Relaxed structures from a DFT study of interstitial Rh in Al2O3 (R-3c)

They can include metastable forms and reference structures, such as a clean host or a free molecule. Learned potentials proposed many of the starting structures, and made any amorphous part.

A periodic cell (Al76O114Rh, charge +1, net moment 2 μB), relaxed in HSE06:
191
Lattice="4.7596 10.9917 -4.3321 7.1393 -9.6178 -4.3321 -11.8989 -1.374 -4.3321" pbc="T T T"
Al -0.009 0.038 -11.091
Al 0.001 -2.749 -10.904
Al -2.384 1.388 -10.595
Al 2.386 1.377 -10.59
O -0.958 -4.268 -9.844
O 1.796 -2.82 -9.844
O -0.835 -1.159 -9.844
O -0.923 4.133 -9.751
O -3.143 -5.403 -9.75
O -3.099 -2.871 -9.747
O 4.067 -1.255 -9.749
O -3.325 0.025 -9.749
O 1.445 -0.003 -9.747
O 6.229 0.003 -9.741
O -0.725 1.301 -9.75
O 4.036 1.261 -9.747
O -3.107 2.865 -9.749
O 1.656 2.864 -9.75
O -3.104 5.381 -9.748
Al 0.01 -5.578 -8.908
Al -4.791 -5.51 -8.909
Al 7.141 -1.379 -8.906
Al -2.453 -1.342 -8.908
Al 2.447 -1.327 -8.908
Al -4.755 2.749 -8.906
Al 4.763 2.743 -8.903
Al 0.006 2.782 -8.909
Al -2.373 6.866 -8.909
Rh 0.001 -2.749 -8.666
Al -4.761 -8.241 -8.428
Al -2.444 -4.171 -8.422
Al 2.456 -4.156 -8.422
Al -4.786 0.02 -8.421
Al 4.793 0.012 -8.421
Al 9.504 0.012 -8.438
Al -0.008 0.08 -8.422
Al -2.374 4.121 -8.428
Al 2.384 4.119 -8.424
Al -4.739 8.25 -8.438
O -3.834 -9.611 -7.585
O -6.41 -8.352 -7.583
O -1.653 -8.361 -7.58
O -4.033 -6.758 -7.583
O 0.728 -6.799 -7.58
O -6.227 -5.501 -7.589
O -1.443 -5.495 -7.583
O 3.328 -5.523 -7.581
O -4.064 -4.243 -7.581
O 5.491 -4.238 -7.583
O -6.414 -2.634 -7.581
O 3.102 -2.626 -7.583
O 7.861 -2.639 -7.585
O -3.869 -1.353 -7.58
O 5.689 -1.375 -7.58
O 10.427 -1.399 -7.643
O -6.421 -0.108 -7.579
O -1.655 -0.125 -7.583
O 3.145 -0.095 -7.58
O 7.874 -0.113 -7.573
O -4.032 1.49 -7.58
O 0.74 1.519 -7.581
O 5.499 1.492 -7.579
O 10.244 1.499 -7.604
O -1.454 2.75 -7.583
O 3.308 2.75 -7.581
O -6.218 2.751 -7.573
O 8.062 2.751 -7.581
O -4.024 4.003 -7.585
O 0.732 4.021 -7.589
O 5.489 4.005 -7.582
O -6.381 5.605 -7.643
O -1.646 5.605 -7.583
O 3.103 5.604 -7.582
O -3.821 6.866 -7.604
O 0.92 6.868 -7.58
O -1.646 8.13 -7.581
O -6.422 8.156 -7.643
O -4.032 9.725 -7.573
O 0.837 -4.338 -7.486
O -1.793 -2.678 -7.486
O 0.96 -1.23 -7.486
Al 9.491 -2.777 -6.759
Al -4.719 5.484 -6.759
Al -7.136 -6.871 -6.741
Al -2.384 -6.875 -6.74
Al 2.387 -6.885 -6.735
Al 4.767 -2.751 -6.74
Al -4.774 -2.747 -6.735
Al -7.144 1.371 -6.737
Al -2.38 1.38 -6.74
Al 2.391 1.385 -6.735
Al 7.142 1.379 -6.737
Al 0 5.493 -6.741
Al 4.755 5.474 -6.742
Al -2.374 9.613 -6.737
Al 0.001 -2.749 -6.427
Al 2.379 -9.619 -6.257
Al -4.763 -5.493 -6.261
Al 4.76 -5.503 -6.261
Al -7.137 -1.373 -6.257
Al 7.134 -1.373 -6.258
Al -9.528 2.735 -6.263
Al -4.757 2.741 -6.258
Al 0.007 2.749 -6.261
Al 4.762 2.745 -6.257
Al -2.363 6.867 -6.263
Al 2.36 6.864 -6.256
Al 7.155 6.853 -6.256
Al 0.011 -5.536 -6.239
Al -2.417 -1.364 -6.239
Al 2.41 -1.347 -6.239
O 4.03 -9.728 -5.418
O 1.653 -8.137 -5.415
O 6.412 -8.129 -5.416
O -0.923 -6.879 -5.413
O 3.839 -6.874 -5.417
O -3.105 -5.605 -5.425
O 1.658 -5.623 -5.394
O 6.402 -5.616 -5.419
O -5.491 -4.01 -5.417
O -0.715 -4.036 -5.355
O 4.027 -4.011 -5.425
O -8.057 -2.748 -5.418
O -3.316 -2.746 -5.394
O 1.474 -2.725 -5.355
O 6.212 -2.748 -5.418
O -10.24 -1.484 -5.416
O -5.491 -1.485 -5.415
O -0.756 -1.485 -5.355
O 4.04 -1.484 -5.413
O -7.869 0.099 -5.409
O -3.113 0.117 -5.413
O 1.662 0.123 -5.394
O 6.411 0.114 -5.415
O -10.445 1.37 -5.416
O -5.683 1.37 -5.415
O -0.919 1.369 -5.425
O 3.842 1.375 -5.414
O -7.877 2.601 -5.417
O -3.105 2.63 -5.418
O 1.655 2.638 -5.417
O 6.403 2.642 -5.409
O -5.482 4.245 -5.415
O -0.716 4.228 -5.419
O 4.031 4.23 -5.418
O -3.267 5.473 -5.418
O 1.455 5.493 -5.416
O 6.217 5.488 -5.416
O 4.027 6.746 -5.443
O -0.722 6.754 -5.416
O 1.647 8.359 -5.416
O 6.424 8.355 -5.443
O 3.832 9.627 -5.443
Al 4.761 8.243 -4.721
Al 4.76 -8.239 -4.577
Al -2.398 -4.13 -4.56
Al 2.397 -4.136 -4.56
Al -9.521 0.001 -4.574
Al -4.763 -0.001 -4.57
Al 0.005 0.02 -4.56
Al 4.763 0.003 -4.57
Al -2.351 4.1 -4.577
Al 2.376 4.118 -4.577
Al 2.381 -6.877 -4.089
Al -4.764 -2.746 -4.089
Al 4.761 -2.745 -4.091
Al -7.143 1.338 -4.089
Al -2.382 1.371 -4.091
Al 2.386 1.376 -4.089
Al -0.001 5.491 -4.095
Al 4.757 5.474 -4.106
Al 0.001 -2.749 -3.945
O -4.033 -1.261 -3.25
O 3.307 0 -3.25
O -1.641 2.852 -3.257
O 0.92 4.118 -3.251
O 3.1 5.371 -3.272
O 3.112 -5.388 -3.247
O 0.93 -4.133 -3.223
O -1.662 -2.861 -3.223
O 3.115 -2.865 -3.249
O 0.735 -1.252 -3.223
O -6.214 -0.013 -3.247
O -1.455 0.006 -3.249
O -4.03 1.255 -3.249
O 0.731 1.264 -3.247
O 3.107 2.856 -3.249
Al -2.393 -1.359 -2.41
Al 2.402 -1.37 -2.41
Al 0 2.749 -2.409
Al 0.008 0.02 -1.924

A periodic cell (Al76O114Rh, net moment 1 μB), relaxed in HSE06:
191
Lattice="4.7596 10.9917 -4.3321 7.1393 -9.6178 -4.3321 -11.8989 -1.374 -4.3321" pbc="T T T"
Al -0.002 0.007 -11.083
Al 0 -2.746 -10.602
Al 2.383 1.368 -10.584
Al -2.38 1.369 -10.471
O -3.102 -5.373 -9.752
O -0.919 -4.122 -9.759
O -3.11 -2.866 -9.763
O 1.651 -2.867 -9.763
O -0.732 -1.26 -9.769
O 4.019 -1.279 -9.755
O 1.457 -0.009 -9.751
O 6.182 -0.032 -9.754
O -3.316 -0.009 -9.735
O 8.627 1.1 -9.658
O 4.025 1.249 -9.746
O -0.72 1.264 -9.735
O -3.115 2.868 -9.726
O 1.654 2.859 -9.744
O -0.923 4.131 -9.744
O -3.113 5.385 -9.743
Al -4.753 -5.494 -8.909
Al 0.01 -5.489 -8.911
Al -2.38 -1.396 -8.917
Al 2.377 -1.386 -8.916
Al 7.144 -1.388 -8.917
Al -4.78 2.743 -8.909
Al 4.744 2.732 -8.909
Al 0.007 2.758 -8.906
Al -2.374 6.864 -8.906
Al -4.711 -8.227 -8.392
Al -2.381 -4.131 -8.438
Al 2.388 -4.131 -8.431
Al -4.772 -0.016 -8.424
Al 0.016 -0.012 -8.436
Al 4.755 -0.016 -8.429
Al 9.506 -0.001 -8.437
Al -2.389 4.129 -8.419
Al 2.378 4.111 -8.425
Al -4.747 8.236 -8.427
O -1.627 -8.357 -7.571
O 0.729 -6.754 -7.58
O -4.019 -6.749 -7.569
O -6.216 -5.495 -7.583
O -1.457 -5.502 -7.591
O 3.311 -5.507 -7.584
O -4.03 -4.239 -7.588
O 0.732 -4.239 -7.6
O 5.493 -4.227 -7.582
O -6.41 -2.643 -7.593
O -1.655 -2.65 -7.612
O 3.111 -2.647 -7.59
O 7.868 -2.645 -7.589
O -3.84 -1.394 -7.604
O 0.934 -1.39 -7.61
O 5.679 -1.383 -7.587
O 10.44 -1.367 -7.591
O -6.412 -0.122 -7.584
O -1.649 -0.125 -7.62
O 3.108 -0.124 -7.59
O 7.857 -0.129 -7.563
O -4.044 1.494 -7.62
O 0.73 1.48 -7.592
O 5.479 1.479 -7.588
O 10.208 1.521 -7.559
O -6.22 2.745 -7.584
O 3.293 2.734 -7.584
O -1.46 2.75 -7.609
O -4.04 4.012 -7.583
O 0.725 4.002 -7.585
O 5.448 4.011 -7.573
O -6.414 5.609 -7.589
O -1.655 5.602 -7.582
O 3.1 5.583 -7.58
O -3.838 6.862 -7.585
O 0.916 6.851 -7.595
O -6.416 8.142 -7.6
O -1.655 8.116 -7.588
O -4.024 9.72 -7.583
O -3.798 -9.604 -7.536
O -6.399 -8.323 -7.528
O 7.983 2.804 -7.504
Al -4.76 -2.755 -6.751
Al 0.003 -2.762 -6.77
Al -2.387 1.366 -6.84
Al -2.369 -6.876 -6.736
Al 2.362 -6.853 -6.719
Al -7.149 -6.838 -6.718
Al 4.76 -2.748 -6.745
Al 9.517 -2.739 -6.749
Al -7.138 1.364 -6.743
Al 2.375 1.357 -6.749
Al 7.111 1.358 -6.729
Al -4.764 5.495 -6.743
Al -0.004 5.489 -6.741
Al 4.742 5.5 -6.734
Al -2.394 9.595 -6.744
Al 2.322 -9.653 -6.263
Al -4.753 -5.497 -6.26
Al -0.025 -5.497 -6.265
Al -7.139 -1.384 -6.266
Al -2.375 -1.389 -6.275
Al 2.383 -1.389 -6.272
Al 7.137 -1.382 -6.268
Al -4.768 2.749 -6.268
Al 0.003 2.746 -6.27
Al 4.742 2.742 -6.256
Al -9.471 2.781 -6.261
Al 2.375 6.834 -6.263
Al -2.381 6.859 -6.259
Al 7.126 6.866 -6.257
Al 4.772 -5.485 -6.244
O -0.683 -1.539 -5.517
O -3.189 0.126 -5.545
O -0.929 1.364 -5.486
O 1.636 -8.131 -5.415
O -0.93 -6.88 -5.417
O -3.107 -5.615 -5.419
O 1.582 -5.576 -5.402
O 6.427 -5.619 -5.401
O -5.485 -4.019 -5.421
O -0.74 -4.025 -5.432
O 4.036 -3.995 -5.418
O -8.041 -2.769 -5.427
O -3.3 -2.752 -5.424
O 1.468 -2.76 -5.425
O 6.221 -2.752 -5.42
O -10.165 -1.511 -5.413
O -5.497 -1.505 -5.43
O 4.032 -1.487 -5.426
O -7.85 0.108 -5.419
O 1.65 0.094 -5.436
O 6.402 0.104 -5.42
O -10.324 1.442 -5.401
O -5.681 1.371 -5.424
O 3.83 1.361 -5.423
O -7.835 2.646 -5.423
O -3.105 2.644 -5.448
O 1.646 2.622 -5.42
O 6.387 2.625 -5.41
O -5.482 4.232 -5.42
O -0.73 4.227 -5.426
O 4.023 4.226 -5.413
O -3.3 5.489 -5.417
O 1.454 5.473 -5.42
O 6.207 5.49 -5.414
O -0.73 6.745 -5.421
O 4.028 6.742 -5.417
O 1.654 8.299 -5.433
O 6.414 8.349 -5.417
O 3.841 9.591 -5.438
O 6.808 -8.117 -5.315
O 3.706 -6.691 -5.313
Al -2.38 -4.135 -4.582
Al 2.382 -4.114 -4.578
Al -9.491 0.014 -4.569
Al -4.785 -0.025 -4.595
Al -0.009 -0.04 -4.625
Al 4.755 -0.009 -4.58
Al -2.372 4.125 -4.57
Al 2.379 4.106 -4.574
Al 4.757 8.23 -4.58
Al 4.607 -8.089 -4.295
Al -2.41 1.327 -4.311
Al 2.29 -6.804 -4.076
Al -4.767 -2.768 -4.104
Al 0.002 -2.764 -4.119
Al 4.765 -2.751 -4.103
Al -7.129 1.381 -4.094
Al 2.378 1.358 -4.106
Al 0.004 5.486 -4.094
Al 4.757 5.491 -4.094
O -1.573 -0.273 -3.687
O -1.643 -2.921 -3.269
O 3.116 -2.865 -3.258
O -4.061 -1.281 -3.271
O -6.232 -0.016 -3.254
O 3.307 -0.01 -3.26
O 0.724 1.226 -3.277
O -4.067 1.259 -3.276
O -1.581 2.904 -3.272
O 3.119 2.851 -3.266
O 0.95 4.127 -3.252
O 3.083 -5.363 -3.213
O 0.914 -4.121 -3.246
O 0.737 -1.279 -3.249
O 3.117 5.389 -3.25
Al -2.38 -1.444 -2.481
Al 2.411 -1.397 -2.419
Al 0.101 2.749 -2.385
Rh -2.026 1.075 -2.015
Al 0.118 -0.047 -1.881

A periodic cell (Al76O114Rh, charge -1), relaxed in HSE06:
191
Lattice="4.7596 10.9917 -4.3321 7.1393 -9.6178 -4.3321 -11.8989 -1.374 -4.3321" pbc="T T T"
O 0.862 1.284 -11.8
Al -0.022 -0.054 -11.025
Al 0.018 -2.764 -10.586
Al -2.395 1.371 -10.571
Al 2.372 1.377 -10.609
O -3.119 -5.232 -9.79
O -3.104 -2.796 -9.762
O 4.03 -1.275 -9.754
O -0.904 -4.107 -9.742
O 1.666 -2.863 -9.744
O -0.722 -1.273 -9.741
O -3.309 0.005 -9.742
O 1.465 -0.015 -9.716
O 6.219 -0.01 -9.749
O 4.032 1.215 -9.705
O -0.752 1.255 -9.711
O -3.115 2.863 -9.738
O 1.661 2.868 -9.701
O -0.935 4.13 -9.721
O -3.109 5.387 -9.743
Rh -2.932 -7.579 -8.897
Al -4.759 -5.54 -8.927
Al 0.017 -5.487 -8.903
Al -2.374 -1.36 -8.9
Al 2.387 -1.376 -8.896
Al 7.138 -1.371 -8.904
Al -4.752 2.747 -8.899
Al 0.002 2.747 -8.896
Al 4.752 2.737 -8.907
Al -2.381 6.872 -8.901
Al -2.389 -4.111 -8.43
Al 2.397 -4.123 -8.422
Al -4.756 -0.001 -8.428
Al 0.016 0.004 -8.407
Al 4.757 -0.004 -8.42
Al 9.516 -0.002 -8.426
Al -2.372 4.122 -8.416
Al 2.384 4.129 -8.37
Al -4.77 8.2 -8.417
Al -4.881 -8.393 -8.311
O 0.752 -6.74 -7.583
O -6.233 -5.484 -7.571
O 3.312 -5.502 -7.58
O -4.032 -4.209 -7.575
O 0.748 -4.226 -7.578
O 5.493 -4.227 -7.598
O -6.414 -2.631 -7.58
O -1.651 -2.633 -7.584
O 3.117 -2.641 -7.579
O 7.865 -2.616 -7.601
O -3.835 -1.367 -7.58
O 0.923 -1.384 -7.578
O 5.679 -1.375 -7.579
O 10.448 -1.361 -7.586
O -6.395 -0.118 -7.587
O -1.648 -0.118 -7.584
O 3.115 -0.129 -7.572
O 7.863 -0.108 -7.588
O -4.02 1.485 -7.585
O 0.733 1.487 -7.569
O 5.492 1.482 -7.579
O 10.229 1.477 -7.569
O 3.305 2.743 -7.562
O 8.044 2.737 -7.585
O -6.176 2.766 -7.596
O -1.456 2.751 -7.576
O -4.012 4.015 -7.574
O 0.728 4.014 -7.563
O 5.504 4.003 -7.581
O -6.398 5.601 -7.577
O -1.648 5.614 -7.58
O 3.111 5.626 -7.56
O -3.832 6.859 -7.578
O 0.92 6.883 -7.579
O -6.411 8.101 -7.568
O -1.657 8.134 -7.583
O -4.038 9.723 -7.621
O -6.478 -8.371 -7.545
O -1.435 -5.463 -7.549
O -4.083 -6.689 -7.409
O -1.424 -8.338 -7.281
Al 4.774 5.495 -6.755
Al 2.384 -6.879 -6.742
Al -7.145 -6.848 -6.721
Al 4.767 -2.754 -6.736
Al -4.752 -2.742 -6.745
Al 0 -2.749 -6.745
Al 9.513 -2.695 -6.738
Al -7.086 1.383 -6.747
Al -2.377 1.37 -6.74
Al 2.388 1.352 -6.707
Al 7.133 1.367 -6.739
Al -4.749 5.489 -6.73
Al 0.001 5.506 -6.743
Al -2.391 9.62 -6.739
Al -2.32 -6.84 -6.609
Al 2.368 -9.628 -6.266
Al 0.024 -5.481 -6.251
Al 4.748 -5.506 -6.272
Al -7.115 -1.388 -6.265
Al -2.384 -1.377 -6.263
Al 2.387 -1.381 -6.256
Al 7.136 -1.372 -6.252
Al -0.007 2.742 -6.257
Al 4.767 2.74 -6.261
Al -4.741 2.755 -6.252
Al -2.375 6.869 -6.255
Al 2.394 6.882 -6.262
Al 7.144 6.859 -6.262
Al -4.755 -5.468 -6.228
O -0.945 1.359 -5.453
O -7.771 2.668 -5.474
O 4.056 4.27 -5.474
O 4.013 -9.743 -5.415
O 6.401 -8.16 -5.4
O 1.64 -8.138 -5.424
O 3.824 -6.887 -5.417
O -3.099 -5.585 -5.359
O 1.666 -5.607 -5.414
O 6.332 -5.602 -5.427
O -5.492 -4 -5.405
O -0.719 -4.001 -5.409
O 4.024 -4.008 -5.426
O -8.062 -2.757 -5.421
O 1.462 -2.755 -5.419
O -3.297 -2.746 -5.414
O 6.213 -2.749 -5.415
O -10.296 -1.612 -5.427
O -5.472 -1.494 -5.42
O -0.733 -1.498 -5.432
O 4.032 -1.487 -5.405
O -7.783 0.09 -5.403
O -3.108 0.106 -5.421
O 1.658 0.093 -5.436
O 6.406 0.112 -5.416
O -5.645 1.374 -5.418
O 3.841 1.367 -5.427
O -3.1 2.638 -5.413
O 1.647 2.631 -5.421
O 6.413 2.635 -5.412
O -5.464 4.243 -5.41
O -0.724 4.238 -5.423
O -3.288 5.494 -5.412
O 1.463 5.512 -5.445
O 6.233 5.494 -5.42
O -0.724 6.761 -5.42
O 4.049 6.774 -5.427
O 6.416 8.313 -5.409
O 1.652 8.353 -5.417
O 3.825 9.613 -5.42
O -0.897 -6.805 -5.325
Al -9.5 -0.155 -4.754
Al 2.405 4.133 -4.691
Al 4.716 -8.273 -4.58
Al -2.372 -4.108 -4.561
Al 2.389 -4.121 -4.577
Al -4.749 -0.002 -4.575
Al -0.003 -0.021 -4.631
Al 4.744 0.013 -4.578
Al -2.362 4.116 -4.57
Al 4.758 8.247 -4.576
Al 2.376 -6.872 -4.094
Al 0.004 -2.761 -4.1
Al -4.762 -2.745 -4.093
Al 4.769 -2.749 -4.096
Al -7.134 1.367 -4.063
Al -2.366 1.37 -4.089
Al 0.004 5.505 -4.102
Al 4.79 5.51 -4.114
Al 2.342 1.426 -3.993
O 0.596 1.177 -3.397
O 3.278 2.964 -3.436
O 0.931 -4.132 -3.26
O -1.65 -2.861 -3.253
O 3.112 -2.865 -3.254
O -4.033 -1.272 -3.25
O 0.722 -1.302 -3.263
O -1.499 -0.037 -3.259
O -1.632 2.853 -3.253
O 0.951 4.142 -3.318
O 3.127 5.462 -3.31
O 3.112 -5.386 -3.248
O -6.191 -0.018 -3.248
O 3.287 0.019 -3.228
O -4.022 1.257 -3.248
Al -2.395 -1.386 -2.41
Al 2.368 -1.399 -2.417
Al 0.063 2.745 -2.378
Al 2.47 4.184 -2.172
Al -0.032 -0.018 -1.982
O 1.75 2.224 -1.823
